Relaxed structures: Pbcn W2C(010) on P63/mmc Ru(0001)

1 cell of W2C(010) on 4 of Ru(0001), with [100] along [1-100]; the film is strained by +3.9% and −0.6% in the plane and −1.4% along its normal. The learned potential PET-MAD placed the film on the substrate, for up to three pairs of terminations. DFT then relaxed up to 6 Å on each side of the interface, with the rest of the substrate held and the rest of the film rigid, and the same atoms of each slab alone.

The interface (8 C, 24 Ru and 16 W atoms), relaxed in r2SCAN+rVV10:
48
Lattice="0 4.6751 0 -5.3983 0 0 0 0 38.4" pbc="T T F"
Ru -5.397 1.557 7.696
Ru -2.698 1.557 7.696
Ru -4.048 3.895 7.696
Ru -1.349 3.895 7.696
Ru -4.049 0.779 9.748
Ru -1.349 0.779 9.748
Ru -2.699 3.117 9.748
Ru 0 3.117 9.748
Ru -2.7 1.557 11.899
Ru -0.001 1.557 11.899
Ru -4.049 3.895 11.899
Ru -1.35 3.895 11.899
Ru -4.043 0.794 14.032
Ru -1.354 0.778 14.037
Ru -2.695 3.12 14.034
Ru -0.011 3.126 14.029
Ru -0.028 1.542 16.136
Ru -4.051 3.861 16.102
Ru -2.663 1.574 16.167
Ru -1.377 3.898 16.195
Ru -3.991 0.736 18.139
Ru -5.369 3.063 18.213
Ru -2.832 3.103 18.36
Ru -1.379 0.799 18.487
C -2.901 0.191 19.962
W -4.691 1.476 20.41
W -1.132 3.563 20.402
W -2.008 1.359 21.588
W -3.747 3.631 21.588
C -0.185 0.156 21.714
C -2.872 2.495 23.156
W -4.626 1.239 23.268
W -1.111 3.731 23.266
W -1.971 1.279 24.644
W -3.776 3.697 24.645
C -0.173 2.485 24.661
C -2.872 0.148 26.201
W -4.654 1.358 26.219
W -1.088 3.616 26.215
W -1.976 1.363 27.65
W -3.768 3.607 27.65
C -0.171 0.147 27.671
C -2.869 2.487 29.222
W -1.106 3.762 29.25
W -4.628 1.205 29.253
W -1.775 1.266 30.436
W -3.959 3.702 30.44
C -0.171 2.486 30.75

The strained slab of Pbcn W2C(010) alone (8 C and 16 W atoms), relaxed in r2SCAN+rVV10:
24
Lattice="0 4.6751 0 -5.3983 0 0 0 0 24" pbc="T T F"
C -2.864 0.088 6.689
W -4.477 1.327 6.995
W -1.251 3.523 6.995
C -0.165 0.087 8.166
W -1.942 1.352 8.171
W -3.786 3.498 8.171
C -2.864 2.425 9.736
W -4.696 1.177 9.785
W -1.032 3.673 9.785
W -1.965 1.224 11.218
C -0.165 2.425 11.228
W -3.763 3.627 11.218
C -2.865 0.087 12.758
W -4.647 1.297 12.776
W -1.081 3.555 12.772
C -0.164 0.086 14.227
W -1.968 1.302 14.207
W -3.761 3.546 14.207
W -4.621 1.144 15.81
C -2.862 2.426 15.779
W -1.099 3.701 15.807
W -1.768 1.205 16.993
W -3.952 3.641 16.997
C -0.164 2.425 17.307

The interface (8 C, 24 Ru and 16 W atoms), relaxed in r2SCAN+rVV10:
48
Lattice="0 4.6751 0 -5.3983 0 0 0 0 38.4" pbc="T T F"
Ru -5.397 1.557 7.589
Ru -2.698 1.557 7.589
Ru -4.048 3.895 7.589
Ru -1.349 3.895 7.589
Ru -4.049 0.779 9.641
Ru -1.349 0.779 9.641
Ru -2.699 3.117 9.641
Ru 0 3.117 9.641
Ru -2.7 1.557 11.793
Ru -0.001 1.557 11.793
Ru -4.049 3.895 11.793
Ru -1.35 3.895 11.793
Ru -4.046 0.784 13.932
Ru -1.357 0.792 13.944
Ru -5.39 3.126 13.935
Ru -2.706 3.125 13.925
Ru -5.393 1.546 16.026
Ru -2.713 1.576 16.059
Ru -4.062 3.898 16.071
Ru -1.363 3.881 16.053
Ru -1.33 0.79 18.101
Ru -0.023 3.104 18.137
Ru -4.098 0.762 18.212
Ru -2.705 3.146 18.185
C -4.139 0.697 20.278
W -2.378 1.718 20.321
W -0.504 4.328 20.341
C -1.432 3.015 21.74
W -5.075 1.848 21.808
W -3.195 4.186 21.788
W -2.351 1.831 23.276
C -4.132 3.024 23.271
W -0.52 4.212 23.274
C -1.433 0.683 24.807
W -5.053 1.871 24.777
W -3.215 4.175 24.774
C -4.135 0.684 26.258
W -2.36 1.889 26.273
W -0.511 4.155 26.275
W -5.052 1.823 27.777
C -1.436 3.02 27.774
W -3.217 4.218 27.78
W -2.366 1.857 29.283
C -4.135 3.019 29.294
W -0.502 4.182 29.28
W -5.087 1.639 30.593
W -3.178 4.401 30.594
C -1.435 0.681 30.873

The strained slab of Pbcn W2C(010) alone (8 C and 16 W atoms), relaxed in r2SCAN+rVV10:
24
Lattice="0 4.6751 0 -5.3983 0 0 0 0 24" pbc="T T F"
C -4.146 0.67 6.635
W -2.356 1.578 6.864
W -0.538 4.437 6.863
C -1.447 3.008 8.168
W -5.117 1.784 8.288
W -3.176 4.231 8.288
W -2.376 1.813 9.727
C -4.146 3.008 9.725
W -0.519 4.203 9.727
C -1.447 0.67 11.27
W -5.067 1.865 11.252
W -3.226 4.151 11.253
C -4.147 0.67 12.724
W -2.372 1.875 12.738
W -0.523 4.141 12.741
W -5.064 1.809 14.243
C -1.448 3.006 14.24
W -3.229 4.205 14.246
W -2.378 1.844 15.749
W -0.514 4.168 15.746
C -4.146 3.006 15.76
W -5.099 1.626 17.059
W -3.19 4.387 17.06
C -1.446 0.668 17.339
